Relaxed crystal structures

SrAlSbTe4 (P63mc), relaxed in r2SCAN:
{"group": "P6_3mc", "cell": {"a": 4.387, "c": 29.867}, "sites": [["Sr", "2b", "1/3", "2/3", 0], ["Al", "2b", "1/3", "2/3", 0.3502], ["Sb", "2b", "1/3", "2/3", 0.6371], ["Te", "2a", 0, 0, 0.071], ["Te", "2b", "1/3", "2/3", 0.1917], ["Te", "2b", "1/3", "2/3", 0.4344], ["Te", "2b", "1/3", "2/3", 0.8133]]}

SrAlSbTe4 (P2/c), relaxed in r2SCAN:
{"group": "P2/c", "cell": {"a": 7.384, "b": 8.423, "c": 8.378, "beta": 101.97}, "sites": [["Sr", "2e", 0, 0.2323, 0.25], ["Al", "2e", 0, 0.7493, 0.25], ["Sb", "2f", 0.5, 0.8069, 0.25], ["Te", "4g", 0.223, 0.5808, 0.1031], ["Te", "4g", 0.2313, 0.9143, 0.4672]]}

SrAlSbTe4 (Pnma), relaxed in r2SCAN:
{"group": "Pnma", "cell": {"a": 16.293, "b": 9.055, "c": 7.165}, "sites": [["Sb", "4a", 0, 0, 0], ["Sr", "4c", 0.2603, 0.25, 0.0031], ["Al", "4c", 0.0783, 0.25, 0.4004], ["Te", "4c", 0.084, 0.25, 0.7666], ["Te", "4c", 0.4314, 0.25, 0.2565], ["Te", "8d", 0.1505, 0.0165, 0.2587]]}

SrAlSbTe4 (P-1), relaxed in r2SCAN:
{"group": "P-1", "cell": {"a": 6.506, "b": 6.658, "c": 12.346, "alpha": 91.02, "beta": 90.37, "gamma": 84.84}, "sites": [["Al", "2i", 0.2512, -0.0019, -0.0096], ["Sr", "2i", 0.2485, -0.0108, 0.3145], ["Sb", "2i", 0.713, 0.4107, 0.3829], ["Te", "2i", -0.0055, 0.2332, 0.113], ["Te", "2i", 0.5108, 0.767, 0.1085], ["Te", "2i", 0.7495, 0.0008, 0.4029], ["Te", "2i", 0.2551, 0.4938, 0.3885]]}

SrAlSbTe4 (Pmma), relaxed in r2SCAN:
{"group": "Pmma", "cell": {"a": 8.822, "b": 4.368, "c": 13.206}, "sites": [["Sb", "2c", 0, 0, 0.5], ["Sr", "2f", 0.75, 0.5, 0.2081], ["Al", "2e", 0.25, 0, 0.1567], ["Te", "2f", 0.25, 0.5, 0.0425], ["Te", "2f", 0.25, 0.5, 0.5218], ["Te", "4i", 0.0089, 0, 0.2701]]}

SrAlSbTe4 (Pmma), relaxed in r2SCAN:
{"group": "Pmma", "cell": {"a": 8.772, "b": 4.447, "c": 13.146}, "sites": [["Sr", "2c", 0, 0, 0.5], ["Sb", "2f", 0.75, 0.5, 0.2239], ["Al", "2e", 0.25, 0, 0.123], ["Te", "2f", 0.25, 0.5, 0.014], ["Te", "2f", 0.25, 0.5, 0.5482], ["Te", "4i", 0.0023, 0, 0.2419]]}

SrAlSbTe4 (P21), relaxed in r2SCAN:
{"group": "P2_1", "cell": {"a": 7.434, "b": 7.834, "c": 8.515, "beta": 94.11}, "sites": [["Sr", "2a", 0.7022, 0.25, 0.0661], ["Sb", "2a", 0.3104, 0.217, 0.6154], ["Al", "2a", 0.8145, 0.301, 0.6718], ["Te", "2a", 0.9117, 0.3881, 0.3963], ["Te", "2a", 0.0997, 0.32, 0.8765], ["Te", "2a", 0.6161, 1.0245, 0.7298], ["Te", "2a", 0.5721, 0.5183, 0.7477]]}

SrAlSbTe4 (P21/m), relaxed in r2SCAN:
{"group": "P2_1/m", "cell": {"a": 8.124, "b": 9.04, "c": 7.024, "beta": 88.23}, "sites": [["Sb", "2a", 0, 0, 0], ["Sr", "2e", 0.5126, 0.25, -0.0015], ["Al", "2e", 0.155, 0.25, 0.3897], ["Te", "2e", 0.17, 0.25, 0.7608], ["Te", "2e", 0.8547, 0.25, 0.2575], ["Te", "4f", 0.2985, 0.0087, 0.2639]]}

SrAlSbTe4 (Pnma), relaxed in r2SCAN:
{"group": "Pnma", "cell": {"a": 15.486, "b": 9.924, "c": 7.15}, "sites": [["Sr", "4a", 0, 0, 0], ["Sb", "4c", 0.2441, 0.25, -0.0122], ["Al", "4c", 0.0955, 0.25, 0.3898], ["Te", "4c", 0.0861, 0.25, 0.7553], ["Te", "4c", 0.4366, 0.25, 0.2214], ["Te", "8d", 0.1843, 0.0484, 0.241]]}

SrAlSbTe4 (C2/m), relaxed in r2SCAN:
{"group": "C2/m", "cell": {"a": 16.294, "b": 8.97, "c": 7.203, "beta": 89.76}, "sites": [["Sb", "4e", 0.25, 0.25, 0], ["Sr", "2b", 0, 0.5, 0], ["Sr", "2c", 0, 0, 0.5], ["Al", "4i", 0.3245, 0, 0.4007], ["Te", "4i", 0.3294, 0, 0.7636], ["Te", "4i", 0.1774, 0, 0.2445], ["Te", "8j", 0.3974, 0.2379, 0.2657]]}

SrAlSbTe4 (Imma), relaxed in r2SCAN:
{"group": "Imma", "cell": {"a": 8.769, "b": 8.99, "c": 12.644}, "sites": [["Sb", "4a", 0, 0, 0], ["Sr", "4d", 0.25, 0.25, 0.75], ["Al", "4e", 0, 0.25, 0.3616], ["Te", "8h", 0, 0.0123, 0.2449], ["Te", "8i", 0.2523, 0.25, 0.0091]]}

SrAlSbTe4 (Ama2), relaxed in r2SCAN:
{"group": "Ama2", "cell": {"a": 11.492, "b": 11.228, "c": 7.934}, "sites": [["Sr", "4a", 0, 0, 0], ["Al", "4b", 0.25, 0.226, 0.497], ["Sb", "4b", 0.25, 0.3246, 0.9155], ["Te", "4b", 0.25, 0.0555, 0.27], ["Te", "4b", 0.25, 0.4183, 0.316], ["Te", "8c", 0.0666, 0.2319, 0.6993]]}

SrAlSbTe4 (P21/c), relaxed in r2SCAN:
{"group": "P2_1/c", "cell": {"a": 8.859, "b": 11.386, "c": 13.151, "beta": 132.1}, "sites": [["Sr", "4e", 0.0685, 0.1908, 0.1914], ["Al", "4e", 0.4389, 0.0642, 0.5814], ["Sb", "4e", 0.446, 0.1125, 0.1015], ["Te", "4e", 0.1124, 0.1812, 0.477], ["Te", "4e", 0.2086, 0.0353, 0.831], ["Te", "4e", 0.2652, 0.5545, 0.6516], ["Te", "4e", 0.4022, 0.6597, 0.0141]]}
